Relaxed structures: Au4Al with Ni on 8 of 16 Au sites

The cell and atoms relaxed within their starting symmetry. The learned potential PET-MAD chose the sites of any additives.

The crystal (Al4Au8Ni8), relaxed in r2SCAN:
20
Lattice="6.5975 -0.0577 0.0457 -0.0576 6.4839 0.0107 0.0457 0.0107 6.4937" pbc="T T T"
Ni 0.431 0.375 0.42
Ni 5.625 4.46 0.387
Au 1.228 3.063 0.531
Al 5.41 2.06 1.147
Au 2.901 0.708 1.327
Au 3.488 4.055 1.919
Al 1.169 5.233 2.05
Au 5.284 6.131 2.44
Ni 6.124 3.623 2.867
Au 0.844 1.491 3.086
Au 4.125 1.914 3.593
Ni 2.826 5.966 3.737
Ni 2.052 3.511 4.274
Al 4.494 4.4 4.551
Au 0.412 5.394 4.728
Ni 6.186 2.602 5.189
Al 2.085 1.151 5.302
Au 4.795 0.271 5.722
Ni 3.74 2.802 6.115
Ni 2.636 5.159 6.115
